Relaxed structures from a DFT study of CH2CHCHC adsorbed on Al-terminated Al3Ti(110)

They can include metastable forms and reference structures, such as a clean host or a free molecule. Learned potentials proposed many of the starting structures, and made any amorphous part.

A slab (Al66C4H4Ti18), relaxed in rev-vdW-DF2 with the first 48 atoms held:
92
Lattice="10.842 0 0 -2.7105 12.9145 0 0 0 25" pbc="T T F"
Al 1.355 2.152 6
Al 4.066 2.152 6
Al 6.776 2.152 6
Al 9.487 2.152 6
Al -1.355 6.457 6
Al 1.355 6.457 6
Al 4.066 6.457 6
Al 6.776 6.457 6
Al -1.355 10.762 6
Al 1.355 10.762 6
Al 4.066 10.762 6
Al 6.776 10.762 6
Al 0 0 7.355
Ti 2.711 0 7.355
Al 5.421 0 7.355
Ti 8.132 0 7.355
Ti 0 4.305 7.355
Al 2.71 4.305 7.355
Ti 5.421 4.305 7.355
Al 8.132 4.305 7.355
Al 0 8.61 7.355
Ti 2.711 8.61 7.355
Al 5.421 8.61 7.355
Ti 8.131 8.61 7.355
Al 1.355 2.152 8.71
Al 4.066 2.152 8.71
Al 6.776 2.152 8.71
Al 9.487 2.152 8.71
Al -1.355 6.457 8.71
Al 1.355 6.457 8.71
Al 4.066 6.457 8.71
Al 6.776 6.457 8.71
Al -1.355 10.762 8.71
Al 1.355 10.762 8.71
Al 4.066 10.762 8.71
Al 6.776 10.762 8.71
Ti 0 0 10.066
Al 2.711 0 10.066
Ti 5.421 0 10.066
Al 8.132 0 10.066
Al 0 4.305 10.066
Ti 2.71 4.305 10.066
Al 5.421 4.305 10.066
Ti 8.132 4.305 10.066
Ti 0 8.61 10.066
Al 2.711 8.61 10.066
Ti 5.421 8.61 10.066
Al 8.131 8.61 10.066
Al 1.359 2.146 11.356
Al 4.061 2.16 11.409
Al 6.779 2.154 11.377
Al -1.347 6.451 11.442
Al 4.071 6.456 11.395
Al 6.78 6.455 11.395
Al -1.356 10.76 11.405
Al 1.353 10.757 11.405
Al 4.066 10.759 11.406
Al 6.774 10.758 11.405
Al 9.497 2.156 11.458
Al 1.356 6.452 11.451
Ti 5.428 4.292 12.764
Ti 2.727 8.607 12.77
Ti 8.136 8.604 12.777
Ti 0.008 12.895 12.778
Ti 5.402 12.9 12.774
Al 8.104 4.244 12.889
Al 2.748 4.294 12.885
Al 0.008 8.633 12.882
Ti 0.002 4.34 12.986
Al 5.432 8.611 12.959
Al 2.704 12.872 12.964
Al 8.136 12.888 12.964
Al 1.404 2.117 13.958
Al 6.734 2.106 14.002
Al 4.127 6.437 14.048
Al 6.757 6.433 14.043
Al 4.07 2.116 14.059
Al -1.352 10.743 14.067
Al 1.365 10.742 14.067
Al 4.074 10.753 14.062
Al 6.776 10.755 14.064
Al 9.457 1.998 14.239
Al 9.384 6.631 14.163
Al 1.508 6.683 14.193
C 0.052 5.574 14.816
C 0.065 4.331 15.499
H 8.784 4.193 15.809
C 9.726 3.637 15.899
H 1.009 3.944 15.914
C 9.66 2.296 16.354
H -0.258 1.798 16.669
H 8.755 1.96 16.863

A slab (Al66C4H4Ti18), relaxed in rev-vdW-DF2 with the first 48 atoms held:
92
Lattice="10.842 0 0 -2.7105 12.9145 0 0 0 25" pbc="T T F"
Al 1.355 2.152 6
Al 4.066 2.152 6
Al 6.776 2.152 6
Al 9.487 2.152 6
Al -1.355 6.457 6
Al 1.355 6.457 6
Al 4.066 6.457 6
Al 6.776 6.457 6
Al -1.355 10.762 6
Al 1.355 10.762 6
Al 4.066 10.762 6
Al 6.776 10.762 6
Al 0 0 7.355
Ti 2.711 0 7.355
Al 5.421 0 7.355
Ti 8.132 0 7.355
Ti 0 4.305 7.355
Al 2.71 4.305 7.355
Ti 5.421 4.305 7.355
Al 8.132 4.305 7.355
Al 0 8.61 7.355
Ti 2.711 8.61 7.355
Al 5.421 8.61 7.355
Ti 8.131 8.61 7.355
Al 1.355 2.152 8.71
Al 4.066 2.152 8.71
Al 6.776 2.152 8.71
Al 9.487 2.152 8.71
Al -1.355 6.457 8.71
Al 1.355 6.457 8.71
Al 4.066 6.457 8.71
Al 6.776 6.457 8.71
Al -1.355 10.762 8.71
Al 1.355 10.762 8.71
Al 4.066 10.762 8.71
Al 6.776 10.762 8.71
Ti 0 0 10.066
Al 2.711 0 10.066
Ti 5.421 0 10.066
Al 8.132 0 10.066
Al 0 4.305 10.066
Ti 2.71 4.305 10.066
Al 5.421 4.305 10.066
Ti 8.132 4.305 10.066
Ti 0 8.61 10.066
Al 2.711 8.61 10.066
Ti 5.421 8.61 10.066
Al 8.131 8.61 10.066
Al 1.366 2.149 11.422
Al 4.08 2.153 11.397
Al 6.789 2.159 11.398
Al -1.354 6.46 11.436
Al 1.359 6.455 11.382
Al 4.063 6.46 11.411
Al 6.78 6.452 11.37
Al -1.358 10.762 11.409
Al 1.355 10.759 11.404
Al 4.06 10.774 11.409
Al 6.773 10.77 11.409
Al 9.504 2.167 11.46
Ti 2.724 0 12.769
Ti 8.141 0.037 12.801
Al 2.774 4.321 12.834
Ti 5.437 4.321 12.764
Al 8.125 4.369 12.846
Ti 2.705 8.621 12.785
Ti 8.105 8.627 12.785
Ti 0.054 4.25 12.949
Al 8.131 12.906 12.904
Al 5.433 0.008 12.959
Al -0.021 8.591 13.015
Al 5.401 8.67 12.962
Al 4.11 2.181 14.049
Al 6.759 2.196 14.05
Al 1.381 6.466 14
Al 6.698 6.516 13.994
Al 4.049 6.486 14.059
Al -1.357 10.772 14.064
Al 1.355 10.773 14.056
Al 4.061 10.786 14.072
Al 6.772 10.787 14.072
Al 1.485 1.909 14.151
Al 9.408 2.082 14.223
Al 9.371 6.531 14.196
C 0.093 3.169 14.786
C 0.595 4.311 15.504
H 1.672 4.319 15.737
H 8.673 4.8 15.976
C 9.346 5.653 16.134
C -0.1 5.364 16.15
H 0.54 6.06 16.712
H 8.994 6.365 16.886

A slab (Al66C4H4Ti18), relaxed in rev-vdW-DF2 with the first 48 atoms held:
92
Lattice="10.842 0 0 -2.7105 12.9145 0 0 0 25" pbc="T T F"
Al 1.355 2.152 6
Al 4.066 2.152 6
Al 6.776 2.152 6
Al 9.487 2.152 6
Al -1.355 6.457 6
Al 1.355 6.457 6
Al 4.066 6.457 6
Al 6.776 6.457 6
Al -1.355 10.762 6
Al 1.355 10.762 6
Al 4.066 10.762 6
Al 6.776 10.762 6
Al 0 0 7.355
Ti 2.711 0 7.355
Al 5.421 0 7.355
Ti 8.132 0 7.355
Ti 0 4.305 7.355
Al 2.71 4.305 7.355
Ti 5.421 4.305 7.355
Al 8.132 4.305 7.355
Al 0 8.61 7.355
Ti 2.711 8.61 7.355
Al 5.421 8.61 7.355
Ti 8.131 8.61 7.355
Al 1.355 2.152 8.71
Al 4.066 2.152 8.71
Al 6.776 2.152 8.71
Al 9.487 2.152 8.71
Al -1.355 6.457 8.71
Al 1.355 6.457 8.71
Al 4.066 6.457 8.71
Al 6.776 6.457 8.71
Al -1.355 10.762 8.71
Al 1.355 10.762 8.71
Al 4.066 10.762 8.71
Al 6.776 10.762 8.71
Ti 0 0 10.066
Al 2.711 0 10.066
Ti 5.421 0 10.066
Al 8.132 0 10.066
Al 0 4.305 10.066
Ti 2.71 4.305 10.066
Al 5.421 4.305 10.066
Ti 8.132 4.305 10.066
Ti 0 8.61 10.066
Al 2.711 8.61 10.066
Ti 5.421 8.61 10.066
Al 8.131 8.61 10.066
Al 4.07 2.141 11.413
Al 1.361 2.153 11.406
Al 6.777 2.154 11.411
Al 9.492 2.155 11.407
Al 9.49 6.437 11.36
Al 1.368 6.455 11.38
Al 4.076 6.454 11.391
Al -1.361 10.777 11.414
Al 1.365 10.762 11.407
Al 4.071 10.756 11.409
Al 6.77 10.78 11.38
Al 6.781 6.466 11.461
Ti 8.123 0.02 12.781
Ti 0.015 4.331 12.781
Ti 5.416 4.301 12.774
Ti 2.743 8.602 12.772
Ti 8.19 8.621 12.767
Ti -0.005 12.877 12.807
Al 2.722 4.27 12.945
Al 0.108 8.595 12.855
Al 5.445 8.585 12.938
Al 5.415 0.009 12.974
Al 10.828 0.02 12.97
Al 8.111 4.342 12.98
Al 1.439 6.415 14.015
Al 4.081 6.434 14.025
Al 6.736 10.82 14.022
Al 1.35 2.148 14.066
Al 4.062 2.153 14.069
Al 6.766 2.164 14.066
Al 9.485 2.177 14.063
Al -1.278 6.391 14.093
Al -1.373 10.738 14.122
Al 1.385 10.758 14.069
Al 4.067 10.758 14.059
Al 6.748 6.427 14.244
C -1.464 8.54 14.359
C -1.187 7.975 15.677
H 6.806 8.181 15.972
C 7.264 7.189 16.127
H -0.18 8.043 16.114
C 8.693 7.286 16.415
H 6.72 6.637 16.903
H 9.069 6.76 17.301

A slab (Al66C4H4Ti18), relaxed in rev-vdW-DF2 with the first 48 atoms held:
92
Lattice="10.842 0 0 -2.7105 12.9145 0 0 0 25" pbc="T T F"
Al 1.355 2.152 6
Al 4.066 2.152 6
Al 6.776 2.152 6
Al 9.487 2.152 6
Al -1.355 6.457 6
Al 1.355 6.457 6
Al 4.066 6.457 6
Al 6.776 6.457 6
Al -1.355 10.762 6
Al 1.355 10.762 6
Al 4.066 10.762 6
Al 6.776 10.762 6
Al 0 0 7.355
Ti 2.711 0 7.355
Al 5.421 0 7.355
Ti 8.132 0 7.355
Ti 0 4.305 7.355
Al 2.71 4.305 7.355
Ti 5.421 4.305 7.355
Al 8.132 4.305 7.355
Al 0 8.61 7.355
Ti 2.711 8.61 7.355
Al 5.421 8.61 7.355
Ti 8.131 8.61 7.355
Al 1.355 2.152 8.71
Al 4.066 2.152 8.71
Al 6.776 2.152 8.71
Al 9.487 2.152 8.71
Al -1.355 6.457 8.71
Al 1.355 6.457 8.71
Al 4.066 6.457 8.71
Al 6.776 6.457 8.71
Al -1.355 10.762 8.71
Al 1.355 10.762 8.71
Al 4.066 10.762 8.71
Al 6.776 10.762 8.71
Ti 0 0 10.066
Al 2.711 0 10.066
Ti 5.421 0 10.066
Al 8.132 0 10.066
Al 0 4.305 10.066
Ti 2.71 4.305 10.066
Al 5.421 4.305 10.066
Ti 8.132 4.305 10.066
Ti 0 8.61 10.066
Al 2.711 8.61 10.066
Ti 5.421 8.61 10.066
Al 8.131 8.61 10.066
Al 1.366 2.15 11.423
Al 4.08 2.153 11.397
Al 6.788 2.159 11.398
Al -1.355 6.46 11.436
Al 1.359 6.455 11.382
Al 4.063 6.46 11.411
Al 6.78 6.452 11.37
Al -1.358 10.762 11.409
Al 1.355 10.759 11.404
Al 4.06 10.775 11.409
Al 6.773 10.771 11.409
Al 9.504 2.167 11.46
Ti 2.724 0.001 12.769
Ti 8.141 0.038 12.801
Al 2.773 4.32 12.836
Ti 5.436 4.322 12.764
Al 8.124 4.37 12.846
Ti 2.705 8.621 12.785
Ti 8.105 8.628 12.785
Al 8.131 12.906 12.903
Al 5.432 0.008 12.959
Ti 0.054 4.25 12.95
Al -0.021 8.592 13.015
Al 5.401 8.671 12.963
Al 4.109 2.181 14.049
Al 6.758 2.196 14.049
Al 1.38 6.467 13.998
Al 6.698 6.516 13.994
Al 4.048 6.487 14.06
Al -1.357 10.773 14.064
Al 1.354 10.774 14.057
Al 4.061 10.786 14.072
Al 6.771 10.788 14.072
Al 1.484 1.91 14.152
Al 9.407 2.081 14.223
Al 9.371 6.531 14.195
C 0.091 3.168 14.789
C 0.588 4.31 15.507
H 1.664 4.32 15.741
H 8.663 4.798 15.972
C 9.336 5.649 16.133
C -0.109 5.363 16.152
H 0.528 6.061 16.712
H 8.983 6.361 16.885

A slab (Al66C4H4Ti18), relaxed in rev-vdW-DF2 with the first 48 atoms held:
92
Lattice="10.842 0 0 -2.7105 12.9145 0 0 0 25" pbc="T T F"
Al 1.355 2.152 6
Al 4.066 2.152 6
Al 6.776 2.152 6
Al 9.487 2.152 6
Al -1.355 6.457 6
Al 1.355 6.457 6
Al 4.066 6.457 6
Al 6.776 6.457 6
Al -1.355 10.762 6
Al 1.355 10.762 6
Al 4.066 10.762 6
Al 6.776 10.762 6
Al 0 0 7.355
Ti 2.711 0 7.355
Al 5.421 0 7.355
Ti 8.132 0 7.355
Ti 0 4.305 7.355
Al 2.71 4.305 7.355
Ti 5.421 4.305 7.355
Al 8.132 4.305 7.355
Al 0 8.61 7.355
Ti 2.711 8.61 7.355
Al 5.421 8.61 7.355
Ti 8.131 8.61 7.355
Al 1.355 2.152 8.71
Al 4.066 2.152 8.71
Al 6.776 2.152 8.71
Al 9.487 2.152 8.71
Al -1.355 6.457 8.71
Al 1.355 6.457 8.71
Al 4.066 6.457 8.71
Al 6.776 6.457 8.71
Al -1.355 10.762 8.71
Al 1.355 10.762 8.71
Al 4.066 10.762 8.71
Al 6.776 10.762 8.71
Ti 0 0 10.066
Al 2.711 0 10.066
Ti 5.421 0 10.066
Al 8.132 0 10.066
Al 0 4.305 10.066
Ti 2.71 4.305 10.066
Al 5.421 4.305 10.066
Ti 8.132 4.305 10.066
Ti 0 8.61 10.066
Al 2.711 8.61 10.066
Ti 5.421 8.61 10.066
Al 8.131 8.61 10.066
Al 9.492 2.147 11.409
Al 1.349 2.17 11.38
Al 4.06 2.167 11.413
Al 6.787 2.152 11.407
Al 6.78 6.446 11.413
Al -1.354 6.459 11.411
Al 1.361 6.46 11.407
Al 4.072 6.458 11.406
Al 1.359 10.742 11.36
Al 4.079 10.76 11.38
Al 6.786 10.758 11.391
Al -1.35 10.771 11.461
Ti 2.77 0.012 12.766
Ti -0.009 4.325 12.781
Ti 5.416 4.268 12.807
Ti 2.725 8.636 12.781
Ti 8.127 8.606 12.775
Ti 5.454 12.907 12.772
Al 5.433 8.575 12.945
Al -2.686 12.89 12.937
Al 2.819 12.9 12.855
Al 2.697 4.325 12.97
Al 8.126 4.314 12.974
Al -0.02 8.648 12.981
Al 1.316 2.211 14.021
Al 4.15 10.72 14.015
Al 6.792 10.739 14.025
Al 4.049 2.128 14.121
Al 6.807 2.149 14.069
Al 9.489 2.148 14.059
Al 1.354 6.482 14.063
Al 4.061 6.454 14.066
Al 6.773 6.458 14.069
Al 9.477 6.469 14.066
Al 1.433 10.697 14.093
Al -1.383 10.733 14.244
C 1.248 12.847 14.357
C 1.524 12.281 15.677
H -1.324 12.492 15.967
C -0.868 11.5 16.126
H 2.531 12.349 16.113
C 0.561 11.595 16.415
H -1.413 10.951 16.904
H 0.935 11.07 17.302
